Relaxed structures from a DFT study of SiH2SiH2 adsorbed on Si-terminated PtSi(011) (axes b < a < c)

They can include metastable forms and reference structures, such as a clean host or a free molecule. Learned potentials proposed many of the starting structures, and made any amorphous part.

A slab (H4Pt48Si50), relaxed in rev-vdW-DF2 with the first 48 atoms held:
102
Lattice="13.2958 0 0 -5.9615 11.8844 0 0 0 25" pbc="T T F"
Si 6.135 1.099 6
Si 12.101 1.52 6
Si 1.321 4.07 6
Si 7.286 4.491 6
Si -3.494 7.041 6
Si 2.472 7.462 6
Si 4.988 10.012 6
Si -2.342 10.433 6
Pt 3.877 0.831 6.859
Pt 8.06 2.352 6.859
Pt -0.938 3.802 6.859
Pt 3.245 5.323 6.859
Pt 7.544 6.773 6.859
Pt -1.569 8.294 6.859
Pt 2.729 9.744 6.859
Pt 6.912 11.265 6.859
Pt 10.164 0.376 7.21
Pt 1.167 1.826 7.21
Pt 5.35 3.347 7.21
Pt 9.648 4.797 7.21
Pt 0.535 6.318 7.21
Pt 4.834 7.768 7.21
Pt -4.279 9.289 7.21
Pt 0.019 10.739 7.21
Si 7.906 0.108 8.069
Si 10.422 2.658 8.069
Si 3.091 3.079 8.069
Si 5.607 5.629 8.069
Si -1.723 6.051 8.069
Si 0.793 8.601 8.069
Si 6.758 9.022 8.069
Si -4.021 11.572 8.069
Si 4.608 0.151 9.099
Si 7.124 2.701 9.099
Si -0.206 3.122 9.099
Si 2.31 5.672 9.099
Si 8.275 6.093 9.099
Si -2.505 8.643 9.099
Si 3.461 9.065 9.099
Si 5.977 11.615 9.099
Pt 0.567 0.984 9.958
Pt 4.866 2.433 9.958
Pt 9.049 3.955 9.958
Pt 0.051 5.405 9.958
Pt 4.234 6.926 9.958
Pt 8.533 8.376 9.958
Pt -0.58 9.897 9.958
Pt 3.719 11.347 9.958
Pt 6.94 0.489 10.251
Pt 11.174 1.966 10.278
Pt 2.138 3.444 10.265
Pt 6.36 4.938 10.265
Pt -2.674 6.415 10.268
Pt 1.549 7.901 10.264
Pt 5.807 9.383 10.257
Pt -3.268 10.879 10.258
Si 2.84 1.298 11.118
Si 8.939 1.647 11.121
Si -1.971 4.272 11.127
Si 4.128 4.608 11.119
Si 6.514 7.241 11.114
Si -0.685 7.575 11.123
Si 1.708 10.22 11.055
Si 7.795 10.552 11.121
Si -0.451 1.224 12.293
Si 5.537 1.643 12.275
Si 8.055 4.197 12.293
Si 0.699 4.615 12.299
Si 3.223 7.139 12.271
Si 9.199 7.592 12.288
Si -1.588 10.133 12.304
Si 4.382 10.555 12.292
Pt 1.539 2.429 13.039
Pt 5.723 3.946 13.04
Pt 10.025 5.413 13.046
Pt 5.202 8.362 13.028
Pt 0.408 11.332 12.984
Pt 10.512 0.958 13.087
Pt 0.889 6.909 13.093
Pt 2.429 9.312 13.108
Pt -3.908 9.896 13.054
Pt 3.58 0.429 13.196
Pt 7.839 1.912 13.209
Pt -1.257 3.384 13.209
Pt 3.015 4.87 13.2
Pt 7.239 6.365 13.194
Pt -1.782 7.851 13.218
Pt 6.684 10.814 13.202
Si 0.189 9.108 14.131
Si 2.617 11.609 14.124
Si 1.294 0.176 14.157
Si 3.814 2.718 14.158
Si 9.762 3.147 14.173
Si -1.005 5.68 14.168
Si 4.961 6.107 14.16
Si 7.465 8.654 14.156
Si 0.353 9.776 16.378
Si 2.44 10.926 16.369
H 3.551 9.999 16.748
H -0.768 10.684 16.77
H 8.404 0.213 17.304
H 0.383 8.602 17.309

A slab (H4Pt48Si50), relaxed in rev-vdW-DF2 with the first 48 atoms held:
102
Lattice="13.2958 0 0 -5.9615 11.8844 0 0 0 25" pbc="T T F"
Si 6.135 1.099 6
Si 12.101 1.52 6
Si 1.321 4.07 6
Si 7.286 4.491 6
Si -3.494 7.041 6
Si 2.472 7.462 6
Si 4.988 10.012 6
Si -2.342 10.433 6
Pt 3.877 0.831 6.859
Pt 8.06 2.352 6.859
Pt -0.938 3.802 6.859
Pt 3.245 5.323 6.859
Pt 7.544 6.773 6.859
Pt -1.569 8.294 6.859
Pt 2.729 9.744 6.859
Pt 6.912 11.265 6.859
Pt 10.164 0.376 7.21
Pt 1.167 1.826 7.21
Pt 5.35 3.347 7.21
Pt 9.648 4.797 7.21
Pt 0.535 6.318 7.21
Pt 4.834 7.768 7.21
Pt -4.279 9.289 7.21
Pt 0.019 10.739 7.21
Si 7.906 0.108 8.069
Si 10.422 2.658 8.069
Si 3.091 3.079 8.069
Si 5.607 5.629 8.069
Si -1.723 6.051 8.069
Si 0.793 8.601 8.069
Si 6.758 9.022 8.069
Si -4.021 11.572 8.069
Si 4.608 0.151 9.099
Si 7.124 2.701 9.099
Si -0.206 3.122 9.099
Si 2.31 5.672 9.099
Si 8.275 6.093 9.099
Si -2.505 8.643 9.099
Si 3.461 9.065 9.099
Si 5.977 11.615 9.099
Pt 0.567 0.984 9.958
Pt 4.866 2.433 9.958
Pt 9.049 3.955 9.958
Pt 0.051 5.405 9.958
Pt 4.234 6.926 9.958
Pt 8.533 8.376 9.958
Pt -0.58 9.897 9.958
Pt 3.719 11.347 9.958
Pt -3.265 10.886 10.247
Pt 6.954 0.471 10.274
Pt 11.175 1.964 10.253
Pt 2.142 3.445 10.267
Pt 6.362 4.939 10.26
Pt -2.67 6.413 10.27
Pt 1.539 7.913 10.262
Pt 5.799 9.394 10.273
Si 2.854 1.299 11.119
Si 8.953 1.629 11.126
Si -1.956 4.264 11.118
Si 4.136 4.606 11.122
Si 6.505 7.246 11.099
Si 1.705 10.209 11.114
Si 7.792 10.569 11.117
Si -0.695 7.591 11.174
Si -0.411 1.227 12.296
Si 5.556 1.621 12.295
Si 8.063 4.164 12.28
Si 0.745 4.612 12.278
Si 3.27 7.152 12.29
Si 9.226 7.569 12.282
Si -1.557 10.11 12.287
Si 4.429 10.55 12.282
Pt 10.563 0.975 13.034
Pt 1.572 2.426 13.048
Pt 5.74 3.932 13.029
Pt 10.04 5.377 13.027
Pt 0.937 6.929 13.033
Pt -3.897 9.904 12.971
Pt 7.252 6.341 13.149
Pt 5.239 8.352 13.104
Pt 0.426 11.308 13.057
Pt 3.602 0.413 13.19
Pt 7.855 1.874 13.21
Pt -1.21 3.398 13.2
Pt 3.043 4.864 13.206
Pt 2.497 9.339 13.179
Pt 6.714 10.827 13.232
Pt -1.81 7.845 13.396
Si 1.322 0.171 14.143
Si 9.796 3.132 14.147
Si 7.503 8.656 14.105
Si 0.236 9.081 14.145
Si 3.839 2.706 14.175
Si -0.921 5.667 14.194
Si 4.986 6.095 14.158
Si 2.718 11.628 14.203
Si -2.471 8.26 15.728
H -2.116 9.662 16.134
Si 8.502 8.126 16.164
H 8.038 6.784 16.639
H -1.753 7.348 16.687
H 8.116 9.163 17.176
